Relaxed surfaces of Zn3TiGe2O9 (P-3)

Miller indices refer to the conventional cell with roughly a = 5.0 Å, c = 13.8 Å. A slab's termination, or an adsorbate's site, needn't be the most stable one. Unless it was free, the lattice is the bulk crystal's, which may come from another functional.

A (0001) slab (4 Ge, 18 O, 2 Ti and 6 Zn atoms), relaxed in r2SCAN+rVV10 with the first 10 atoms held:
30
Lattice="5.0051 0 0 -2.5025 4.3345 0 0 0 27.582" pbc="T T F"
Zn 2.503 1.445 11.92
O 0.662 1.401 12.697
O -1.621 3.061 12.697
O 0.959 4.207 12.697
Ge 0 2.89 13.563
Ti 0 0 13.997
O -0.676 1.555 14.849
O 1.494 2.971 14.849
O -0.817 4.143 14.849
Zn 2.503 1.445 15.665
Zn 0 0 7.886
O 0.91 1.629 8.128
O -1.547 2.731 8.128
O 0.636 4.308 8.128
Ge 2.503 1.445 9.07
Ge 0 2.89 9.234
O 1.83 0.049 10.222
O 4.048 1.561 10.222
O 1.63 2.725 10.222
Zn 0 0 11.047
Zn 0 2.89 16.472
O 3.336 0.177 17.322
O 0.987 1.357 17.322
O 3.184 2.801 17.322
Ti 0 0 18.306
Ge 2.503 1.445 18.52
O 1.585 0.164 19.472
O 4.07 1.29 19.472
O 1.852 2.88 19.472
Zn 0 2.89 19.759

A (0001) slab (4 Ge, 18 O, 2 Ti and 6 Zn atoms), relaxed in r2SCAN+rVV10:
30
Lattice="5.0051 0 0 -2.5025 4.3345 0 0 0 27.6555" pbc="T T F"
Zn 0 2.89 7.93
O 3.351 0.198 8.166
O 0.999 1.333 8.166
O 3.158 2.803 8.166
Ti 0 0 9.039
Ge 2.503 1.445 9.369
O 1.572 0.123 10.303
O 4.113 1.3 10.303
O 1.823 2.912 10.303
Zn 0 2.89 11.127
Zn 0 0 11.981
O 0.859 1.628 12.781
O -1.522 2.777 12.781
O 0.663 4.264 12.781
Ge 2.503 1.445 13.662
Ge 0 2.89 13.994
O 1.84 0.07 14.874
O 4.024 1.558 14.874
O 1.644 2.706 14.874
Zn 0 0 15.674
Zn 2.503 1.445 16.528
O 0.68 1.423 17.352
O -1.61 3.034 17.352
O 0.93 4.212 17.352
Ge 0 2.89 18.287
Ti 0 0 18.616
O -0.655 1.532 19.489
O 1.504 3.001 19.489
O -0.848 4.136 19.489
Zn 2.503 1.445 19.725

A (10-14) slab (16 Ge, 72 O, 8 Ti and 24 Zn atoms), relaxed in r2SCAN+rVV10:
120
Lattice="5.0051 0 0 0 22.1452 0 0 0 25.2606" pbc="T T F"
O 3.622 20.721 7.348
O 3.343 13.019 7.366
O 3.321 5.872 7.557
O 1.043 19.086 7.707
O 4.269 15.774 7.936
O 4.049 1.35 8.064
O 4.243 8.412 8.101
O 0.646 12.04 8.072
O 0.649 4.907 8.205
Ti 4.676 13.945 8.237
Zn 4.936 17.651 8.29
Ge 4.562 21.826 8.346
Ge 4.685 6.657 8.449
Zn 4.845 10.318 8.517
Ti 2.318 19.97 8.489
Zn 4.76 3.232 8.615
O 1.314 21.827 8.563
Ge 2.239 12.536 8.679
O 1.526 14.308 8.795
Zn 2.539 15.987 8.802
Zn 2.295 1.392 8.94
Ge 2.262 5.368 8.923
Zn 2.504 8.669 8.949
O 1.389 7.077 9.038
O 2.982 10.836 9.052
O 3.243 18.312 9.062
O 2.93 3.605 9.185
O 3.943 13.598 9.863
O 1.064 17.058 9.878
O 3.84 21.161 9.854
O 3.81 6.203 10.005
O 0.863 2.389 10.09
O 0.886 9.706 10.125
O 1.733 19.767 10.505
O 1.778 12.419 10.638
O 3.324 16.228 10.726
O 1.689 5.027 10.797
Ge 2.505 18.093 10.782
O 3.237 1.536 10.881
O 3.298 8.83 10.91
Ge 2.395 3.317 10.995
Ti 2.434 10.686 11.005
Zn 2.526 14.395 11.142
Zn 4.941 20.178 11.166
Zn 2.503 21.798 11.258
Zn 2.46 7.044 11.407
Zn 4.979 12.815 11.355
Ti 0.014 16.636 11.424
Zn 4.895 5.442 11.514
Ge 4.943 9.255 11.64
O 4.113 18.453 11.626
Ge 4.907 1.955 11.66
O 0.668 0.218 11.815
O 4.035 3.664 11.799
O 4.125 11.049 11.769
O 0.726 14.898 11.801
O 0.617 7.558 11.92
O 1.549 17.626 12.307
O 1.419 2.831 12.495
O 1.429 10.175 12.537
O 3.576 13.754 12.724
O 3.586 21.098 12.765
O 3.456 6.302 12.954
O 4.388 16.371 13.34
O 4.337 1.565 13.445
O 4.279 9.031 13.459
O 0.88 12.879 13.492
O 0.97 20.264 13.462
O 0.892 5.476 13.634
Ge 0.062 14.674 13.621
Ge 0.098 21.974 13.6
Zn 0.11 18.487 13.746
Ti 4.991 7.292 13.836
Zn 0.027 11.114 13.905
Zn 2.545 16.885 13.853
Zn 2.502 2.13 14.002
Zn 0.064 3.751 14.094
Zn 2.479 9.534 14.119
Ti 2.571 13.242 14.255
Ge 2.61 20.612 14.266
O 1.768 0.247 14.379
O 1.707 15.099 14.35
Ge 2.5 5.835 14.479
O 1.681 7.7 14.535
O 3.317 18.902 14.464
O 3.227 11.509 14.623
O 3.273 4.162 14.755
O 4.119 14.222 15.135
O 4.142 21.539 15.171
O 1.195 17.726 15.255
O 1.165 2.768 15.406
O 3.941 6.87 15.382
O 1.062 10.331 15.397
O 2.075 20.324 16.075
O 1.762 5.617 16.199
O 2.023 13.093 16.208
O 3.617 16.852 16.222
Zn 2.71 0.392 16.32
Zn 2.501 15.26 16.311
Ge 2.743 18.561 16.338
Zn 2.466 7.942 16.459
O 3.479 9.621 16.465
Ge 2.766 11.392 16.581
Zn 0.245 20.696 16.645
O 3.692 2.102 16.698
Zn 0.16 13.611 16.743
Ti 2.687 3.959 16.772
Ge 0.32 17.272 16.812
Ge 0.443 2.103 16.915
Zn 0.069 6.278 16.97
Ti 0.329 9.984 17.024
O 4.356 19.022 17.056
O 0.956 0.434 17.197
O 4.359 11.889 17.188
O 0.763 15.517 17.16
O 0.736 8.155 17.324
O 3.962 4.842 17.554
O 1.684 18.057 17.703
O 1.383 3.208 17.913
O 1.662 10.909 17.894

A (0001) slab (8 Ge, 36 O, 4 Ti and 12 Zn atoms), relaxed in r2SCAN+rVV10 with the first 32 atoms held:
60
Lattice="5.0051 0 0 -2.5025 4.3345 0 0 0 41.3588" pbc="T T F"
Ge 0 2.89 13.563
Ti 0 0 13.997
O -0.676 1.555 14.849
O 1.494 2.971 14.849
O -0.817 4.143 14.849
Zn 2.503 1.445 15.665
Zn 0 2.89 16.487
O 3.32 0.192 17.304
O 1.009 1.363 17.304
O 3.179 2.779 17.304
Ti 0 0 18.155
Ge 2.503 1.445 18.589
O 1.544 0.127 19.456
O 4.123 1.274 19.456
O 1.841 2.934 19.456
Zn 0 2.89 20.232
Zn 0 0 21.127
O 0.861 1.632 21.913
O -1.52 2.773 21.913
O 0.659 4.264 21.913
Ge 2.503 1.445 22.807
Ge 0 2.89 23.122
O 1.844 0.07 24.016
O 4.023 1.562 24.016
O 1.641 2.703 24.016
Zn 0 0 24.802
Zn 2.503 1.445 25.697
O 0.662 1.401 26.473
O -1.621 3.061 26.473
O 0.959 4.207 26.473
Ge 0 2.89 27.34
Ti 0 0 27.774
Zn 0 0 7.888
O 0.911 1.63 8.126
O -1.546 2.731 8.126
O 0.636 4.308 8.126
Ge 2.503 1.445 9.068
Ge 0 2.89 9.232
O 1.829 0.049 10.221
O 4.048 1.56 10.221
O 1.63 2.726 10.221
Zn 0 0 11.05
Zn 2.503 1.445 11.915
O 0.668 1.404 12.7
O -1.62 3.054 12.7
O 0.953 4.211 12.7
O -0.681 1.558 28.621
O 1.494 2.965 28.621
O -0.812 4.145 28.621
Zn 2.503 1.445 29.435
Zn 0 2.89 30.245
O 3.337 0.177 31.093
O 0.987 1.357 31.093
O 3.184 2.801 31.093
Ti 0 0 32.076
Ge 2.503 1.445 32.292
O 1.585 0.164 33.243
O 4.071 1.29 33.243
O 1.852 2.88 33.243
Zn 0 2.89 33.529
